Relaxed structures from a DFT study of these cases:
- HfCl4 adsorbed on a full inhibitor layer of methanesulfonic acid (bound by MeSO3H → CH3SO3* + ½ H2; 5.7 per nm²) on bare Ru(0001)
- the reaction [CH3O3S]* + HfCl4 → Cl* + [CH3O3S]HfCl3* at a full inhibitor layer of methanesulfonic acid (bound by MeSO3H → CH3SO3* + ½ H2; 5.7 per nm²) on bare Ru(0001)
- the reaction HfCl4 → HfCl3* + Cl* at a full inhibitor layer of methanesulfonic acid (bound by MeSO3H → CH3SO3* + ½ H2; 5.7 per nm²) on bare Ru(0001)
- HfCl4 adsorbed on a full inhibitor layer of methanesulfonic acid (bound by MeSO3H → CH3SO3* + ½ H2; 5.7 per nm²), less one molecule per cell, on bare Ru(0001)
- the reaction [CH3O3S]* + HfCl4 → Cl* + [CH3O3S]HfCl3* at a full inhibitor layer of methanesulfonic acid (bound by MeSO3H → CH3SO3* + ½ H2; 5.7 per nm²), less one molecule per cell, on bare Ru(0001)
- the reaction HfCl4 → HfCl3* + Cl* at a full inhibitor layer of methanesulfonic acid (bound by MeSO3H → CH3SO3* + ½ H2; 5.7 per nm²), less one molecule per cell, on bare Ru(0001)

They can include metastable forms and reference structures, such as a clean host or a free molecule. Learned potentials proposed many of the starting structures, and made any amorphous part.

A slab (C8Cl4H24HfO24Ru100S8), relaxed in r2SCAN+rVV10 with the first 50 atoms held:
169
Lattice="13.485 0 0 -6.7425 11.6784 0 0 0 30" pbc="T T F"
Ru 0 1.557 6
Ru 2.697 1.557 6
Ru 5.394 1.557 6
Ru 8.091 1.557 6
Ru 10.788 1.557 6
Ru -1.349 3.893 6
Ru 1.348 3.893 6
Ru 4.045 3.893 6
Ru 6.742 3.893 6
Ru 9.439 3.893 6
Ru -2.697 6.229 6
Ru 0 6.229 6
Ru 2.697 6.229 6
Ru 5.394 6.229 6
Ru 8.091 6.229 6
Ru -4.046 8.564 6
Ru -1.349 8.564 6
Ru 1.348 8.564 6
Ru 4.045 8.564 6
Ru 6.742 8.564 6
Ru -5.394 10.9 6
Ru -2.697 10.9 6
Ru 0 10.9 6
Ru 2.697 10.9 6
Ru 5.394 10.9 6
Ru 1.348 0.779 8.126
Ru 4.045 0.779 8.126
Ru 6.742 0.779 8.126
Ru 9.439 0.779 8.126
Ru 12.136 0.779 8.126
Ru 0 3.114 8.126
Ru 2.697 3.114 8.126
Ru 5.394 3.114 8.126
Ru 8.091 3.114 8.126
Ru 10.788 3.114 8.126
Ru -1.349 5.45 8.126
Ru 1.348 5.45 8.126
Ru 4.045 5.45 8.126
Ru 6.742 5.45 8.126
Ru 9.439 5.45 8.126
Ru -2.697 7.786 8.126
Ru 0 7.786 8.126
Ru 2.697 7.786 8.126
Ru 5.394 7.786 8.126
Ru 8.091 7.786 8.126
Ru -4.046 10.121 8.126
Ru -1.349 10.121 8.126
Ru 1.348 10.121 8.126
Ru 4.045 10.121 8.126
Ru 6.742 10.121 8.126
Ru -4.056 8.565 10.247
Ru -1.346 8.557 10.24
Ru -2.695 10.897 10.216
Ru 0.012 10.896 10.246
Ru 0.002 1.556 10.275
Ru 2.699 1.563 10.257
Ru 5.393 1.559 10.257
Ru 8.099 1.56 10.262
Ru 10.793 1.55 10.268
Ru -1.344 3.898 10.269
Ru 1.351 3.887 10.254
Ru 4.039 3.894 10.257
Ru 6.739 3.895 10.264
Ru 9.434 3.894 10.258
Ru -2.698 6.22 10.256
Ru -0.005 6.22 10.264
Ru 2.698 6.227 10.268
Ru 5.391 6.229 10.26
Ru 8.089 6.227 10.256
Ru 1.353 8.564 10.26
Ru 4.049 8.564 10.267
Ru 6.741 8.57 10.269
Ru -5.403 10.906 10.269
Ru 2.704 10.9 10.264
Ru 5.407 10.895 10.28
Ru -1.355 10.119 12.247
Ru 1.382 0.808 12.314
Ru 4.05 0.752 12.275
Ru 6.739 0.77 12.282
Ru 9.443 0.779 12.303
Ru 12.156 0.773 12.312
Ru 0.015 3.124 12.309
Ru 2.708 3.107 12.266
Ru 5.361 3.1 12.3
Ru 8.084 3.116 12.299
Ru 10.777 3.11 12.279
Ru 1.35 5.432 12.296
Ru 4.033 5.432 12.303
Ru -1.358 5.456 12.315
Ru 6.748 5.458 12.292
Ru 9.418 5.453 12.291
Ru -2.711 7.795 12.271
Ru -0.01 7.798 12.278
Ru 2.696 7.785 12.299
Ru 5.398 7.796 12.297
Ru 8.095 7.792 12.276
Ru -4.016 10.133 12.267
Ru 1.338 10.119 12.289
Ru 4.062 10.116 12.303
Ru 6.792 10.114 12.335
Cl -2.603 10.762 14.171
O 10.837 3.007 14.422
O -2.794 7.717 14.42
O 0.082 7.764 14.439
O 9.441 0.62 14.514
O 6.682 0.884 14.465
O 12.195 0.949 14.518
O 5.451 2.991 14.5
O 7.911 3.019 14.469
O -0.198 3.136 14.505
O 4.191 5.488 14.494
O -1.585 5.585 14.549
O 1.273 5.603 14.47
O 6.648 5.579 14.467
O 9.453 5.589 14.451
O 2.533 7.7 14.522
O 5.333 7.655 14.466
O 1.441 10.198 14.461
O 3.91 10.167 14.48
O 7.224 10.232 14.508
O 1.759 1.173 14.619
S 6.698 2.296 14.886
S 12.083 2.372 14.885
S 5.401 6.241 14.877
S -2.822 6.315 14.881
S 1.277 7.022 14.874
S 2.679 10.874 14.88
H 3.296 3.518 15.278
O 7.886 8.091 15.54
S 7.569 9.485 15.713
H 1.596 3.755 15.765
S 2.271 1.535 15.911
C 2.53 3.255 16.011
H 5.322 9.279 16.214
O 3.572 0.89 16.27
O -4.796 10.174 16.448
C 6.725 2.28 16.643
C 11.976 2.445 16.639
C 5.424 6.243 16.636
C -2.931 6.432 16.63
C 1.172 6.997 16.633
C 2.66 10.804 16.64
H -3.87 6.943 16.838
C 6.17 9.68 16.767
H 11.009 2.033 16.919
H -1.449 3.495 16.918
H 0.318 6.374 16.892
H 6.381 6.657 16.946
H 2.773 9.759 16.924
H 6.047 10.75 16.93
O 1.378 1.127 17.046
H 5.831 1.769 16.998
H 7.629 1.759 16.951
H 6.757 3.313 16.984
H 2.871 3.463 17.026
H 5.308 5.214 16.971
H -2.923 5.429 17.049
H 2.09 6.569 17.031
H 4.597 6.858 16.986
H -2.096 7.035 16.982
H 1.016 8.017 16.981
H 1.704 11.191 16.988
H 3.495 11.389 17.019
H -0.683 1.881 17.068
H 6.352 9.169 17.71
Hf -3.891 11.338 17.933
Cl -1.973 9.96 17.951
Cl 3.69 1.402 19.343
Cl -5.397 10.485 19.545

A slab (C8Cl4H24HfO24Ru100S8), relaxed in r2SCAN+rVV10 with the first 50 atoms held:
169
Lattice="13.485 0 0 -6.7425 11.6784 0 0 0 30" pbc="T T F"
Ru 0 1.557 6
Ru 2.697 1.557 6
Ru 5.394 1.557 6
Ru 8.091 1.557 6
Ru 10.788 1.557 6
Ru -1.349 3.893 6
Ru 1.348 3.893 6
Ru 4.045 3.893 6
Ru 6.742 3.893 6
Ru 9.439 3.893 6
Ru -2.697 6.229 6
Ru 0 6.229 6
Ru 2.697 6.229 6
Ru 5.394 6.229 6
Ru 8.091 6.229 6
Ru -4.046 8.564 6
Ru -1.349 8.564 6
Ru 1.348 8.564 6
Ru 4.045 8.564 6
Ru 6.742 8.564 6
Ru -5.394 10.9 6
Ru -2.697 10.9 6
Ru 0 10.9 6
Ru 2.697 10.9 6
Ru 5.394 10.9 6
Ru 1.348 0.779 8.126
Ru 4.045 0.779 8.126
Ru 6.742 0.779 8.126
Ru 9.439 0.779 8.126
Ru 12.136 0.779 8.126
Ru 0 3.114 8.126
Ru 2.697 3.114 8.126
Ru 5.394 3.114 8.126
Ru 8.091 3.114 8.126
Ru 10.788 3.114 8.126
Ru -1.349 5.45 8.126
Ru 1.348 5.45 8.126
Ru 4.045 5.45 8.126
Ru 6.742 5.45 8.126
Ru 9.439 5.45 8.126
Ru -2.697 7.786 8.126
Ru 0 7.786 8.126
Ru 2.697 7.786 8.126
Ru 5.394 7.786 8.126
Ru 8.091 7.786 8.126
Ru -4.046 10.121 8.126
Ru -1.349 10.121 8.126
Ru 1.348 10.121 8.126
Ru 4.045 10.121 8.126
Ru 6.742 10.121 8.126
Ru 0.005 1.555 10.262
Ru 2.7 1.553 10.259
Ru 5.394 1.555 10.264
Ru 8.095 1.553 10.261
Ru 10.786 1.555 10.262
Ru -1.347 3.896 10.262
Ru 1.351 3.891 10.253
Ru 4.047 3.891 10.259
Ru 6.744 3.893 10.261
Ru 9.442 3.894 10.253
Ru -2.694 6.231 10.259
Ru -0.004 6.228 10.261
Ru 2.699 6.227 10.261
Ru 5.395 6.228 10.258
Ru 8.093 6.228 10.258
Ru -4.042 8.563 10.264
Ru -1.351 8.57 10.255
Ru 1.349 8.565 10.264
Ru 4.046 8.563 10.258
Ru 6.742 8.563 10.261
Ru -5.391 10.904 10.261
Ru -2.688 10.898 10.254
Ru -0.003 10.893 10.254
Ru 2.694 10.9 10.259
Ru 5.394 10.899 10.253
Ru 1.351 0.777 12.298
Ru 4.064 0.758 12.299
Ru 6.734 0.759 12.294
Ru 9.442 0.777 12.299
Ru 12.146 0.772 12.285
Ru 0.004 3.121 12.286
Ru 2.702 3.121 12.285
Ru 5.397 3.115 12.292
Ru 8.103 3.114 12.281
Ru 10.782 3.11 12.286
Ru -1.347 5.449 12.298
Ru 1.348 5.44 12.281
Ru 4.046 5.438 12.29
Ru 9.433 5.447 12.284
Ru 6.754 5.451 12.29
Ru -2.686 7.806 12.3
Ru -0.008 7.803 12.295
Ru 2.7 7.783 12.291
Ru 5.388 7.791 12.29
Ru 8.092 7.785 12.291
Ru -4.022 10.119 12.294
Ru -1.346 10.12 12.271
Ru 1.327 10.117 12.3
Ru 4.054 10.114 12.283
Ru 6.738 10.127 12.282
O 2.733 2.999 14.449
O 8.015 3.029 14.436
O 9.524 5.531 14.446
O 1.32 5.56 14.441
O 3.938 10.147 14.446
O 6.861 10.092 14.441
O 9.472 0.607 14.516
O 3.933 0.84 14.489
O 1.485 0.883 14.516
O 6.744 0.911 14.482
O 12.198 0.914 14.467
O 10.884 2.993 14.463
O -0.143 3.092 14.465
O 5.559 3.053 14.5
O -1.506 5.508 14.512
O 4.198 5.467 14.481
O 6.656 5.567 14.475
O -2.691 7.65 14.494
O 5.34 7.645 14.472
O 0.122 7.72 14.48
O 2.57 7.674 14.502
O 8.066 7.951 14.495
O -4.154 10.046 14.482
O 1.468 10.188 14.491
S 2.725 1.59 14.87
S -1.344 2.333 14.851
S 6.79 2.333 14.86
S -2.737 6.228 14.87
S 5.398 6.227 14.859
S 1.33 6.97 14.861
S -5.409 9.376 14.859
S 2.722 10.858 14.869
Cl -1.336 10.137 16.39
C 2.762 1.661 16.631
C -1.345 2.336 16.616
C 6.872 2.35 16.62
C -2.819 6.213 16.632
C 5.403 6.232 16.626
C 1.297 6.897 16.622
C 8.029 9.433 16.62
C 2.77 10.786 16.63
H 7.802 1.863 16.909
H 3.644 2.234 16.914
H -1.166 3.357 16.949
H 6.874 3.389 16.943
H 0.407 6.341 16.909
H -3.752 6.697 16.916
H 7.129 8.917 16.948
H 2.828 9.735 16.908
H -5.493 10.48 16.913
H 2.816 0.646 17.019
H -0.552 1.671 16.952
H 6.017 1.807 17.015
H 11.167 1.982 16.95
H 1.861 2.171 16.967
H -2.821 5.176 16.96
H 5.223 5.213 16.964
H 2.193 6.376 16.954
H 6.377 6.587 16.957
H -1.963 6.757 17.026
H 4.61 6.899 16.96
H 1.254 7.913 17.01
H -4.556 8.959 17.006
H 1.865 11.244 17.022
H 3.662 11.312 16.965
Hf -1.345 10.142 18.667
Cl -3.453 10.741 19.444
Cl -0.805 8.025 19.459
Cl 0.219 11.672 19.452

A slab (C8Cl4H24HfO24Ru100S8), relaxed in r2SCAN+rVV10 with the first 50 atoms held:
169
Lattice="13.485 0 0 -6.7425 11.6784 0 0 0 30" pbc="T T F"
Ru 0 1.557 6
Ru 2.697 1.557 6
Ru 5.394 1.557 6
Ru 8.091 1.557 6
Ru 10.788 1.557 6
Ru -1.349 3.893 6
Ru 1.348 3.893 6
Ru 4.045 3.893 6
Ru 6.742 3.893 6
Ru 9.439 3.893 6
Ru -2.697 6.229 6
Ru 0 6.229 6
Ru 2.697 6.229 6
Ru 5.394 6.229 6
Ru 8.091 6.229 6
Ru -4.046 8.564 6
Ru -1.349 8.564 6
Ru 1.348 8.564 6
Ru 4.045 8.564 6
Ru 6.742 8.564 6
Ru -5.394 10.9 6
Ru -2.697 10.9 6
Ru 0 10.9 6
Ru 2.697 10.9 6
Ru 5.394 10.9 6
Ru 1.348 0.779 8.126
Ru 4.045 0.779 8.126
Ru 6.742 0.779 8.126
Ru 9.439 0.779 8.126
Ru 12.136 0.779 8.126
Ru 0 3.114 8.126
Ru 2.697 3.114 8.126
Ru 5.394 3.114 8.126
Ru 8.091 3.114 8.126
Ru 10.788 3.114 8.126
Ru -1.349 5.45 8.126
Ru 1.348 5.45 8.126
Ru 4.045 5.45 8.126
Ru 6.742 5.45 8.126
Ru 9.439 5.45 8.126
Ru -2.697 7.786 8.126
Ru 0 7.786 8.126
Ru 2.697 7.786 8.126
Ru 5.394 7.786 8.126
Ru 8.091 7.786 8.126
Ru -4.046 10.121 8.126
Ru -1.349 10.121 8.126
Ru 1.348 10.121 8.126
Ru 4.045 10.121 8.126
Ru 6.742 10.121 8.126
Ru 2.702 1.555 10.24
Ru 0.003 1.553 10.263
Ru 5.395 1.551 10.272
Ru 8.092 1.55 10.263
Ru 10.787 1.555 10.265
Ru -1.343 3.895 10.265
Ru 1.355 3.892 10.254
Ru 4.042 3.892 10.258
Ru 6.741 3.894 10.26
Ru 9.444 3.893 10.256
Ru -2.693 6.229 10.259
Ru -0.002 6.223 10.262
Ru 2.699 6.226 10.266
Ru 5.395 6.226 10.259
Ru 8.093 6.226 10.26
Ru -4.042 8.565 10.262
Ru -1.353 8.573 10.253
Ru 1.351 8.567 10.262
Ru 4.046 8.563 10.259
Ru 6.742 8.563 10.26
Ru -5.392 10.904 10.257
Ru -2.683 10.9 10.259
Ru -0.005 10.895 10.262
Ru 2.694 10.9 10.26
Ru 5.393 10.898 10.254
Ru 1.383 0.794 12.272
Ru 4.032 0.779 12.29
Ru 6.722 0.756 12.314
Ru 9.441 0.778 12.3
Ru 12.155 0.769 12.288
Ru 0.025 3.111 12.292
Ru 2.701 3.096 12.263
Ru 5.382 3.109 12.292
Ru 8.098 3.111 12.276
Ru 10.793 3.106 12.294
Ru -1.344 5.447 12.302
Ru 1.355 5.434 12.295
Ru 4.041 5.433 12.299
Ru 9.435 5.443 12.287
Ru 6.754 5.452 12.293
Ru -2.687 7.803 12.294
Ru -0.008 7.802 12.283
Ru 2.699 7.784 12.294
Ru 5.39 7.791 12.289
Ru 8.094 7.792 12.289
Ru -4.024 10.131 12.294
Ru -1.352 10.128 12.281
Ru 1.328 10.119 12.298
Ru 4.053 10.114 12.286
Ru 6.739 10.131 12.282
O 2.794 1.338 14.285
O 7.976 3.037 14.399
O 9.532 5.523 14.446
O 0.11 7.733 14.437
O 6.856 10.12 14.434
O 3.927 10.155 14.435
O 9.472 0.616 14.499
O 12.257 0.886 14.465
O -0.058 3.03 14.472
O 5.508 3.043 14.476
O 10.961 2.977 14.462
O -1.501 5.513 14.51
O 4.198 5.483 14.483
O 1.315 5.582 14.467
O 6.654 5.57 14.478
O -2.698 7.647 14.45
O 2.557 7.692 14.5
O 5.346 7.652 14.472
O 8.083 7.991 14.456
O -4.177 10.121 14.475
O 1.459 10.203 14.463
O 6.702 0.928 14.551
S -1.282 2.3 14.873
S 6.757 2.36 14.881
S -2.734 6.235 14.868
S 5.405 6.239 14.872
S 1.311 7.002 14.869
S -5.411 9.409 14.866
S 2.711 10.868 14.867
H 1.874 3.585 15.672
H 3.658 3.577 15.658
S 2.723 1.442 15.757
C 2.769 3.154 16.123
O 3.991 0.841 16.331
O 1.558 0.851 16.357
C -1.293 2.317 16.631
C 6.872 2.555 16.625
C 5.404 6.242 16.636
C -2.814 6.272 16.626
C 1.227 6.991 16.628
C 8.03 9.398 16.617
Cl -1.504 9.761 16.612
C 2.739 10.79 16.622
H 7.185 3.584 16.791
H -1.194 3.355 16.946
H 0.375 6.372 16.902
H -3.776 6.703 16.893
H 7.153 8.831 16.919
H 2.815 9.739 16.894
H -5.524 10.431 16.948
H -0.447 1.723 16.97
H 7.622 1.865 17.002
H 11.241 1.903 16.961
H -2.744 5.248 16.988
H 5.259 5.22 16.983
H 2.148 6.559 17.015
H 6.365 6.628 16.97
H -2.006 6.901 16.995
H 4.592 6.885 16.969
H 1.075 8.014 16.967
H -4.531 8.945 16.973
H 1.814 11.215 17.009
H 3.616 11.332 16.97
H 5.903 2.374 17.084
H 2.778 3.26 17.207
Hf -2.128 11.552 18.061
Cl 0.029 11.59 19.028
Cl 4.098 1.989 19.135
Cl -3.589 10.313 19.392

A slab (C8H24O24Ru100S8), relaxed in r2SCAN+rVV10 with the first 50 atoms held:
164
Lattice="13.485 0 0 -6.7425 11.6784 0 0 0 25" pbc="T T F"
Ru 0 1.557 6
Ru 2.697 1.557 6
Ru 5.394 1.557 6
Ru 8.091 1.557 6
Ru 10.788 1.557 6
Ru -1.349 3.893 6
Ru 1.348 3.893 6
Ru 4.045 3.893 6
Ru 6.742 3.893 6
Ru 9.439 3.893 6
Ru -2.697 6.229 6
Ru 0 6.229 6
Ru 2.697 6.229 6
Ru 5.394 6.229 6
Ru 8.091 6.229 6
Ru -4.046 8.564 6
Ru -1.349 8.564 6
Ru 1.348 8.564 6
Ru 4.045 8.564 6
Ru 6.742 8.564 6
Ru -5.394 10.9 6
Ru -2.697 10.9 6
Ru 0 10.9 6
Ru 2.697 10.9 6
Ru 5.394 10.9 6
Ru 1.348 0.779 8.126
Ru 4.045 0.779 8.126
Ru 6.742 0.779 8.126
Ru 9.439 0.779 8.126
Ru 12.136 0.779 8.126
Ru 0 3.114 8.126
Ru 2.697 3.114 8.126
Ru 5.394 3.114 8.126
Ru 8.091 3.114 8.126
Ru 10.788 3.114 8.126
Ru -1.349 5.45 8.126
Ru 1.348 5.45 8.126
Ru 4.045 5.45 8.126
Ru 6.742 5.45 8.126
Ru 9.439 5.45 8.126
Ru -2.697 7.786 8.126
Ru 0 7.786 8.126
Ru 2.697 7.786 8.126
Ru 5.394 7.786 8.126
Ru 8.091 7.786 8.126
Ru -4.046 10.121 8.126
Ru -1.349 10.121 8.126
Ru 1.348 10.121 8.126
Ru 4.045 10.121 8.126
Ru 6.742 10.121 8.126
Ru 2.699 1.555 10.23
Ru 0.002 1.551 10.26
Ru 5.394 1.552 10.264
Ru 8.093 1.555 10.265
Ru 10.786 1.556 10.265
Ru -1.348 3.895 10.263
Ru 1.355 3.894 10.256
Ru 4.041 3.895 10.262
Ru 6.745 3.893 10.264
Ru 9.44 3.892 10.261
Ru -2.694 6.229 10.262
Ru -0.003 6.225 10.263
Ru 2.7 6.227 10.265
Ru 5.395 6.226 10.26
Ru 8.092 6.229 10.263
Ru -4.042 8.562 10.264
Ru -1.352 8.57 10.255
Ru 1.351 8.565 10.264
Ru 4.046 8.563 10.259
Ru 6.743 8.564 10.263
Ru -5.395 10.904 10.259
Ru -2.682 10.901 10.255
Ru -0.002 10.891 10.256
Ru 2.694 10.9 10.26
Ru 5.393 10.898 10.255
Ru 1.389 0.797 12.274
Ru 4.028 0.781 12.284
Ru 6.723 0.754 12.294
Ru 9.441 0.78 12.3
Ru 12.153 0.769 12.288
Ru 0.013 3.116 12.282
Ru 2.701 3.078 12.274
Ru 5.386 3.109 12.287
Ru 8.095 3.111 12.297
Ru 10.788 3.107 12.296
Ru -1.344 5.448 12.302
Ru 1.354 5.436 12.289
Ru 4.041 5.436 12.3
Ru 9.433 5.446 12.289
Ru 6.754 5.452 12.295
Ru -2.686 7.806 12.301
Ru -0.008 7.803 12.291
Ru 2.702 7.784 12.294
Ru 5.391 7.793 12.289
Ru 8.094 7.794 12.298
Ru -4.021 10.129 12.286
Ru -1.35 10.128 12.274
Ru 1.328 10.118 12.3
Ru 4.054 10.114 12.286
Ru 6.741 10.134 12.287
O 2.699 1.508 14.092
O 6.878 10.14 14.448
O 3.935 10.156 14.445
O 9.468 0.616 14.512
O 6.68 0.878 14.475
O 12.246 0.895 14.465
O 5.476 3.005 14.47
O 7.934 3.004 14.464
O 10.945 2.981 14.471
O -0.078 3.05 14.451
O -1.5 5.509 14.521
O 4.204 5.49 14.493
O 9.529 5.532 14.451
O 1.318 5.574 14.455
O 6.658 5.568 14.485
O -2.685 7.652 14.488
O 0.119 7.731 14.478
O 2.569 7.685 14.51
O 5.356 7.66 14.47
O 8.097 8.012 14.495
O -4.148 10.133 14.452
O 1.466 10.195 14.488
S -1.289 2.311 14.863
S 6.709 2.296 14.871
S -2.732 6.232 14.873
S 5.412 6.247 14.869
S 1.326 6.988 14.868
S -5.382 9.439 14.87
S 2.719 10.867 14.868
S 2.707 1.46 15.632
H 1.798 3.625 15.696
H 3.581 3.641 15.653
O 1.47 0.887 16.122
O 3.925 0.861 16.121
C 2.704 3.166 16.087
C -1.27 2.333 16.622
C 6.723 2.306 16.629
C -2.824 6.232 16.634
C 5.417 6.27 16.634
C 1.282 6.921 16.631
C -5.377 9.494 16.626
C 2.77 10.796 16.63
H -0.415 1.739 16.938
H 7.635 1.803 16.947
H -1.162 3.372 16.93
H 0.412 6.329 16.908
H -3.771 6.694 16.904
H 2.842 9.746 16.905
H -5.366 10.549 16.898
H 5.827 1.781 16.959
H 11.268 1.924 16.97
H 6.738 3.345 16.95
H -2.799 5.197 16.97
H 5.252 5.254 16.99
H 2.193 6.433 16.972
H 6.387 6.643 16.957
H -1.988 6.807 17.026
H 4.618 6.933 16.96
H 1.199 7.936 17.014
H -4.474 8.995 16.97
H 7.207 8.995 16.977
H 1.857 11.239 17.021
H 3.657 11.333 16.96
H 2.728 3.194 17.177
